Relaxed crystal structures

Cs3PuO4(OH)2·3H2O (C2/c), relaxed in r2SCAN+rVV10:
{"group": "C2/c", "cell": {"a": 12.406, "b": 11.32, "c": 7.903, "beta": 91.2}, "sites": [["Cs", "4e", 0, 0.0662, 0.25], ["Cs", "8f", 0.198, 0.4091, 0.45], ["Pu", "4c", 0.25, 0.25, 0], ["O", "4e", 0, 0.5234, 0.25], ["O", "8f", 0.0722, 0.1823, 0.5841], ["O", "8f", 0.0768, 0.3426, 0.0006], ["O", "8f", 0.1841, 0.1217, 0.8883], ["O", "8f", 0.2253, 0.1807, 0.2083], ["H", "8f", 0.0143, 0.2418, 0.5624], ["H", "8f", 0.0303, 0.4232, 0.8401], ["H", "8f", 0.0574, 0.3879, 0.0995], ["H", "8f", 0.096, 0.1872, 0.702]]}

Pu(OH)3 (P63), relaxed in r2SCAN+rVV10:
{"group": "P6_3", "cell": {"a": 6.368, "c": 3.737}, "sites": [["Pu", "2b", "1/3", "2/3", 0.25], ["O", "6c", 0.3873, 0.3066, 0.2319], ["H", "6c", 0.271, 0.1404, 0.2864]]}

Nd(OH)3 (P63/m), no spin, relaxed in r2SCAN+rVV10:
{"group": "P6_3/m", "cell": {"a": 6.4, "c": 3.717}, "sites": [["Nd", "2c", "1/3", "2/3", 0.25], ["O", "6h", 0.3906, 0.0818, 0.25], ["H", "6h", 0.2728, 0.1336, 0.25]]}

PuO2(OH)2 (Pc), relaxed in r2SCAN+rVV10:
{"group": "Pc", "cell": {"a": 5.286, "b": 6.257, "c": 6.243, "beta": 125.76}, "sites": [["Pu", "2a", 0, 0.2479, 0], ["O", "2a", 0.0346, 0.0739, 0.694], ["O", "2a", 0.049, 0.4408, 0.335], ["O", "2a", 0.4062, 0.2325, 0.2], ["O", "2a", 0.5875, 0.2685, 0.8005], ["H", "2a", 0.2386, 0.1235, 0.7477], ["H", "2a", 0.2588, 0.3992, 0.4825]]}

PuO2(OH)2·H2O (P1), relaxed in r2SCAN+rVV10:
{"group": "P1", "cell": {"a": 6.105, "b": 6.35, "c": 6.425, "alpha": 105.25, "beta": 74.96, "gamma": 89.81}, "sites": [["Pu", "1a", 0, 0, 0], ["Pu", "1a", 0.4997, 0.4962, 0.0021], ["O", "1a", 0.9088, 0.0903, 0.292], ["O", "1a", 0.4398, 0.5738, 0.2955], ["O", "1a", 0.0908, 0.9029, 0.7031], ["O", "1a", 0.5523, 0.4158, 0.7086], ["O", "1a", 0.3145, 0.187, 0.0307], ["O", "1a", 0.6737, 0.8181, 0.0137], ["O", "1a", 0.1764, 0.6989, 0.0339], ["O", "1a", 0.8309, 0.3298, 0.015], ["O", "1a", 0.3941, 0.0941, 0.3955], ["O", "1a", 0.8801, 0.6289, 0.4033], ["H", "1a", 0.3251, 0.1762, 0.1783], ["H", "1a", 0.5791, 0.9094, 0.159], ["H", "1a", 0.0727, 0.6876, 0.1757], ["H", "1a", 0.8485, 0.4145, 0.1599], ["H", "1a", 0.4608, 0.2027, 0.4937], ["H", "1a", 0.2797, 0.0313, 0.4927], ["H", "1a", 0.955, 0.6767, 0.5217], ["H", "1a", 0.7223, 0.6823, 0.4692]]}

PuO2(OH)2·4H2O (P1), relaxed in r2SCAN+rVV10:
{"group": "P1", "cell": {"a": 6.222, "b": 6.336, "c": 9.64, "alpha": 100.25, "beta": 79.22, "gamma": 90.28}, "sites": [["Pu", "1a", 0, 0, 0], ["Pu", "1a", 0.5028, 0.4989, 0.0011], ["O", "1a", 0.9555, 0.0677, 0.186], ["O", "1a", 0.4632, 0.5353, 0.1872], ["O", "1a", 0.0384, 0.9328, 0.8126], ["O", "1a", 0.5397, 0.4582, 0.8126], ["O", "1a", 0.3346, 0.1693, 0.0013], ["O", "1a", 0.68, 0.8166, 0.0145], ["O", "1a", 0.1833, 0.6928, 0.0171], ["O", "1a", 0.8423, 0.3378, -0.0012], ["O", "1a", 0.4396, 0.0645, 0.236], ["O", "1a", 0.9361, 0.5614, 0.2505], ["O", "1a", 0.6295, 0.3547, 0.412], ["O", "1a", 0.1464, 0.8623, 0.402], ["O", "1a", 0.8462, 0.1482, 0.5701], ["O", "1a", 0.3428, 0.6683, 0.5757], ["O", "1a", 0.5684, 0.9352, 0.7516], ["O", "1a", 0.0932, 0.4001, 0.7363], ["H", "1a", 0.3625, 0.1408, 0.0956], ["H", "1a", 0.599, 0.8984, 0.1083], ["H", "1a", 0.0969, 0.6574, 0.1057], ["H", "1a", 0.878, 0.4198, 0.0881], ["H", "1a", 0.5082, 0.172, 0.3007], ["H", "1a", 0.3285, 0.9919, 0.2979], ["H", "1a", 0.0074, 0.6667, 0.3144], ["H", "1a", 0.8254, 0.4895, 0.3118], ["H", "1a", 0.7041, 0.2851, 0.4743], ["H", "1a", 0.5263, 0.4643, 0.4742], ["H", "1a", 0.2199, 0.7966, 0.4666], ["H", "1a", 0.0346, 0.9654, 0.4636], ["H", "1a", 0.9342, 0.2407, 0.6293], ["H", "1a", 0.7442, 0.0801, 0.6381], ["H", "1a", 0.4155, 0.7693, 0.6404], ["H", "1a", 0.2275, 0.6089, 0.6397], ["H", "1a", 0.6633, 0.84, 0.7824], ["H", "1a", 0.486, 0.0157, 0.8429], ["H", "1a", 0.2378, 0.3467, 0.738], ["H", "1a", 1.0133, 0.4092, 0.8353]]}

CuPuO2(OH)4·2H2O (P1), relaxed in r2SCAN+rVV10:
{"group": "P1", "cell": {"a": 5.937, "b": 5.937, "c": 6.011, "alpha": 59.66, "beta": 60.21, "gamma": 89.99}, "sites": [["Pu", "1a", 0, 0, 0], ["Cu", "1a", 0.5087, 0.5081, -0.0174], ["O", "1a", 0.7959, 0.7972, 0.4174], ["O", "1a", 0.1983, 0.1997, 0.5859], ["O", "1a", 0.3128, 0.2175, 1.0128], ["O", "1a", 0.7686, 0.3126, 0.0123], ["O", "1a", 0.6785, 0.7672, 0.0093], ["O", "1a", 0.2221, 0.6781, 1.0096], ["O", "1a", 0.2529, 0.7434, 0.5046], ["O", "1a", 0.7437, 0.2489, 0.5042], ["H", "1a", 0.2948, 0.0571, 0.1998], ["H", "1a", 0.7375, 0.291, 0.2008], ["H", "1a", 0.5113, 0.7362, 0.1985], ["H", "1a", 0.061, 0.5087, 0.197], ["H", "1a", 0.2883, 0.7466, 0.6459], ["H", "1a", 0.0679, 0.6047, 0.6543], ["H", "1a", 0.6043, 0.2831, 0.6511], ["H", "1a", 0.7431, 0.0682, 0.6487]]}

AlPuO2(OH)4·2H2O (C2), relaxed in r2SCAN+rVV10:
{"group": "C2", "cell": {"a": 8.492, "b": 7.698, "c": 5.961, "beta": 134.22}, "sites": [["Al", "2a", 0, 0, 0], ["Pu", "2a", 0, 0.5053, 0], ["O", "2a", 0, 0.2668, 0], ["O", "2a", 0, 0.7479, 0], ["O", "2b", 0, 0.2633, 0.5], ["O", "2b", 0, 0.7573, 0.5], ["O", "4c", 0.1803, 0.0124, 0.9202], ["O", "4c", 0.2473, 0.5123, 0.5637], ["H", "4c", 0.0712, 0.8378, 0.6776], ["H", "4c", 0.1082, 0.3427, 0.538], ["H", "4c", 0.1092, 0.1105, 0.769], ["H", "4c", 0.1678, 0.6111, 0.5552]]}

MgPuO2(OH)4·2H2O (P1), relaxed in r2SCAN+rVV10:
{"group": "P1", "cell": {"a": 6.08, "b": 6.082, "c": 5.898, "alpha": 58.75, "beta": 58.26, "gamma": 90}, "sites": [["Pu", "1a", 0, 0, 0], ["Mg", "1a", 0.5064, 0.5069, 0.9854], ["O", "1a", 0.779, 0.7746, 0.4514], ["O", "1a", 0.2163, 0.226, 0.5509], ["O", "1a", 0.296, 0.2092, 0.0172], ["O", "1a", 0.7711, 0.2959, 0.013], ["O", "1a", 0.6936, 0.7713, 0.011], ["O", "1a", 0.2114, 0.6894, 0.0145], ["O", "1a", 0.2464, 0.7427, 0.5128], ["O", "1a", 0.7395, 0.24, 0.5129], ["H", "1a", 0.2722, 0.0447, 0.2138], ["H", "1a", 0.7368, 0.2691, 0.2115], ["H", "1a", 0.5199, 0.7405, 0.2085], ["H", "1a", 0.044, 0.5149, 0.2104], ["H", "1a", 0.267, 0.7439, 0.6672], ["H", "1a", 0.0654, 0.5876, 0.6716], ["H", "1a", 0.586, 0.2597, 0.6747], ["H", "1a", 0.7452, 0.0656, 0.6638]]}

MgPuO2(OH)4·2H2O (P-1), relaxed in HSE06:
{"group": "P-1", "cell": {"a": 6.12, "b": 6.119, "c": 8.099, "alpha": 89.99, "beta": 89.36, "gamma": 90.01}, "sites": [["Pu", "2i", 0.7485, 0.7503, 0.75], ["Mg", "2i", 0.2495, 0.2489, 0.75], ["O", "2i", 0.7528, 0.7494, 0.9658], ["O", "2i", 0.7451, 0.751, 0.534], ["O", "2i", 0.0567, 0.966, 0.7537], ["O", "2i", 0.4458, 0.5302, 0.752], ["O", "2i", 0.5329, 0.055, 0.7462], ["O", "2i", 0.9688, 0.444, 0.7483], ["O", "2i", 0.2517, 0.7499, 0.0021], ["O", "2i", 0.7517, 0.2516, 0.4978], ["H", "2i", 0.1282, 0.9, 0.8499], ["H", "2i", 0.3723, 0.5967, 0.8484], ["H", "2i", 0.5999, 0.1288, 0.6499], ["H", "2i", 0.9032, 0.3729, 0.6518], ["H", "2i", 0.3498, 0.824, 0.0788], ["H", "2i", 0.1523, 0.6756, 0.0801], ["H", "2i", 0.6759, 0.3508, 0.4228], ["H", "2i", 0.8242, 0.1533, 0.4184]]}

MgPuO2(OH)4·2H2O (C2/m), relaxed in r2SCAN+rVV10:
{"group": "C2/m", "cell": {"a": 7.645, "b": 6.652, "c": 6.631, "beta": 102.27}, "sites": [["Pu", "2a", 0, 0, 0], ["Mg", "2c", 0, 0, 0.5], ["O", "4i", 0.2371, 0, 0.0541], ["O", "4i", 0.276, 0, 0.5483], ["O", "8j", 0.0009, 0.2142, 0.7313], ["H", "8j", 0.1058, 0.2999, 0.7574], ["H", "8j", 0.3468, 0.1158, 0.6155]]}

MgPuO2(OH)4·2H2O (P-1), relaxed in r2SCAN+rVV10:
{"group": "P-1", "cell": {"a": 5.059, "b": 6.094, "c": 5.519, "alpha": 68.2, "beta": 87.46, "gamma": 90.79}, "sites": [["Pu", "1a", 0, 0, 0], ["Mg", "1e", 0.5, 0.5, 0], ["O", "2i", 0.818, 0.9229, 0.3076], ["O", "2i", 0.2891, 0.1846, 0.1527], ["O", "2i", 0.2143, 0.6465, 0.1679], ["O", "2i", 0.7194, 0.3755, 0.3448], ["H", "2i", 0.2534, 1.1581, 0.336], ["H", "2i", 0.0653, 0.5329, 0.233], ["H", "2i", 0.7501, 0.2126, 0.3653], ["H", "2i", 0.7089, 0.3742, 0.526]]}
